Relaxed structures from a DFT study of Fe on Ag's site in Ag (Fm-3m)

They can include metastable forms and reference structures, such as a clean host or a free molecule. Learned potentials proposed many of the starting structures, and made any amorphous part.

A periodic cell (Ag215Fe, net moment 3.3 μB), relaxed in r2SCAN:
216
Lattice="0 12.314 12.314 12.314 0 12.314 12.314 12.314 0" pbc="T T T"
Fe 0 0 0
Ag 2.026 2.026 0
Ag 4.098 4.098 0
Ag 6.157 6.157 0
Ag 8.216 8.216 0
Ag 10.288 10.288 0
Ag 2.026 0 2.026
Ag 0 2.026 2.026
Ag 4.099 2.049 2.049
Ag 2.049 4.099 2.049
Ag 10.265 8.214 2.049
Ag 8.214 10.265 2.049
Ag 12.314 10.288 2.026
Ag 10.288 12.314 2.026
Ag 6.155 4.104 2.051
Ag 4.104 6.155 2.051
Ag 8.21 6.159 2.051
Ag 6.159 8.21 2.051
Ag 4.098 0 4.098
Ag 2.049 2.049 4.099
Ag 6.155 2.051 4.104
Ag 0 4.098 4.098
Ag 4.103 4.103 4.103
Ag 8.209 4.105 4.105
Ag 2.051 6.155 4.104
Ag 6.157 6.157 4.104
Ag 10.262 6.159 4.104
Ag 4.105 8.209 4.105
Ag 8.211 8.211 4.103
Ag 12.314 8.216 4.098
Ag 6.159 10.262 4.104
Ag 10.265 10.265 4.099
Ag 14.363 10.265 4.099
Ag 8.216 12.314 4.098
Ag 12.314 12.314 4.109
Ag 10.265 14.363 4.099
Ag 6.157 0 6.157
Ag 4.104 2.051 6.155
Ag 8.21 2.051 6.159
Ag 2.051 4.104 6.155
Ag 6.157 4.104 6.157
Ag 10.262 4.104 6.159
Ag 0 6.157 6.157
Ag 4.104 6.157 6.157
Ag 8.21 6.157 6.157
Ag 12.314 6.157 6.157
Ag 2.051 8.21 6.159
Ag 6.157 8.21 6.157
Ag 10.262 8.21 6.155
Ag 14.365 8.21 6.155
Ag 4.104 10.262 6.159
Ag 8.21 10.262 6.155
Ag 12.314 10.261 6.157
Ag 16.418 10.262 6.155
Ag 6.157 12.314 6.157
Ag 10.261 12.314 6.157
Ag 14.367 12.314 6.157
Ag 8.21 14.365 6.155
Ag 12.314 14.367 6.157
Ag 10.262 16.418 6.155
Ag 8.216 0 8.216
Ag 10.265 2.049 8.214
Ag 6.159 2.051 8.21
Ag 4.105 4.105 8.209
Ag 8.211 4.103 8.211
Ag 12.314 4.098 8.216
Ag 2.051 6.159 8.21
Ag 6.157 6.157 8.21
Ag 10.262 6.155 8.21
Ag 14.365 6.155 8.21
Ag 0 8.216 8.216
Ag 4.103 8.211 8.211
Ag 8.209 8.209 8.209
Ag 12.314 8.209 8.209
Ag 16.419 8.209 8.209
Ag 2.049 10.265 8.214
Ag 6.155 10.262 8.21
Ag 10.262 10.262 8.209
Ag 14.366 10.262 8.209
Ag 18.473 10.262 8.21
Ag 4.098 12.314 8.216
Ag 8.209 12.314 8.209
Ag 12.314 12.314 8.209
Ag 16.419 12.314 8.209
Ag 6.155 14.365 8.21
Ag 10.262 14.366 8.209
Ag 14.366 14.366 8.209
Ag 8.209 16.419 8.209
Ag 12.314 16.419 8.209
Ag 10.262 18.473 8.21
Ag 10.288 0 10.288
Ag 8.214 2.049 10.265
Ag 12.314 2.026 10.288
Ag 6.159 4.104 10.262
Ag 10.265 4.099 10.265
Ag 14.363 4.099 10.265
Ag 4.104 6.159 10.262
Ag 8.21 6.155 10.262
Ag 12.314 6.157 10.261
Ag 16.418 6.155 10.262
Ag 2.049 8.214 10.265
Ag 6.155 8.21 10.262
Ag 10.262 8.209 10.262
Ag 14.366 8.209 10.262
Ag 18.473 8.21 10.262
Ag 0 10.288 10.288
Ag 4.099 10.265 10.265
Ag 8.209 10.262 10.262
Ag 12.314 10.262 10.262
Ag 16.419 10.262 10.262
Ag 20.528 10.265 10.265
Ag 2.026 12.314 10.288
Ag 6.157 12.314 10.261
Ag 10.262 12.314 10.262
Ag 14.366 12.314 10.262
Ag 18.471 12.314 10.261
Ag 4.099 14.363 10.265
Ag 8.209 14.366 10.262
Ag 12.314 14.366 10.262
Ag 16.419 14.366 10.262
Ag 6.155 16.418 10.262
Ag 10.262 16.419 10.262
Ag 14.366 16.419 10.262
Ag 8.21 18.473 10.262
Ag 12.314 18.471 10.261
Ag 10.265 20.528 10.265
Ag 10.288 2.026 12.314
Ag 8.216 4.098 12.314
Ag 12.314 4.109 12.314
Ag 6.157 6.157 12.314
Ag 10.261 6.157 12.314
Ag 14.367 6.157 12.314
Ag 4.098 8.216 12.314
Ag 8.209 8.209 12.314
Ag 12.314 8.209 12.314
Ag 16.419 8.209 12.314
Ag 2.026 10.288 12.314
Ag 6.157 10.261 12.314
Ag 10.262 10.262 12.314
Ag 14.366 10.262 12.314
Ag 18.471 10.261 12.314
Ag 4.109 12.314 12.314
Ag 8.209 12.314 12.314
Ag 12.314 12.314 12.314
Ag 16.419 12.314 12.314
Ag 20.519 12.314 12.314
Ag 6.157 14.367 12.314
Ag 10.262 14.366 12.314
Ag 14.366 14.366 12.314
Ag 18.471 14.367 12.314
Ag 8.209 16.419 12.314
Ag 12.314 16.419 12.314
Ag 16.419 16.419 12.314
Ag 10.261 18.471 12.314
Ag 14.367 18.471 12.314
Ag 12.314 20.519 12.314
Ag 10.265 4.099 14.363
Ag 8.21 6.155 14.365
Ag 12.314 6.157 14.367
Ag 6.155 8.21 14.365
Ag 10.262 8.209 14.366
Ag 14.366 8.209 14.366
Ag 4.099 10.265 14.363
Ag 8.209 10.262 14.366
Ag 12.314 10.262 14.366
Ag 16.419 10.262 14.366
Ag 6.157 12.314 14.367
Ag 10.262 12.314 14.366
Ag 14.366 12.314 14.366
Ag 18.471 12.314 14.367
Ag 8.209 14.366 14.366
Ag 12.314 14.366 14.366
Ag 16.419 14.366 14.366
Ag 20.528 14.363 14.363
Ag 10.262 16.419 14.366
Ag 14.366 16.419 14.366
Ag 18.473 16.418 14.365
Ag 12.314 18.471 14.367
Ag 16.418 18.473 14.365
Ag 14.363 20.528 14.363
Ag 10.262 6.155 16.418
Ag 8.209 8.209 16.419
Ag 12.314 8.209 16.419
Ag 6.155 10.262 16.418
Ag 10.262 10.262 16.419
Ag 14.366 10.262 16.419
Ag 8.209 12.314 16.419
Ag 12.314 12.314 16.419
Ag 16.419 12.314 16.419
Ag 10.262 14.366 16.419
Ag 14.366 14.366 16.419
Ag 18.473 14.365 16.418
Ag 12.314 16.419 16.419
Ag 16.419 16.419 16.419
Ag 20.525 16.417 16.417
Ag 14.365 18.473 16.418
Ag 18.471 18.471 16.418
Ag 16.417 20.525 16.417
Ag 10.262 8.21 18.473
Ag 8.21 10.262 18.473
Ag 12.314 10.261 18.471
Ag 10.261 12.314 18.471
Ag 14.367 12.314 18.471
Ag 12.314 14.367 18.471
Ag 16.418 14.365 18.473
Ag 14.365 16.418 18.473
Ag 18.471 16.418 18.471
Ag 16.418 18.471 18.471
Ag 20.524 18.471 18.471
Ag 18.471 20.524 18.471
Ag 10.265 10.265 20.528
Ag 12.314 12.314 20.519
Ag 14.363 14.363 20.528
Ag 16.417 16.417 20.525
Ag 18.471 18.471 20.524
Ag 20.525 20.525 20.525
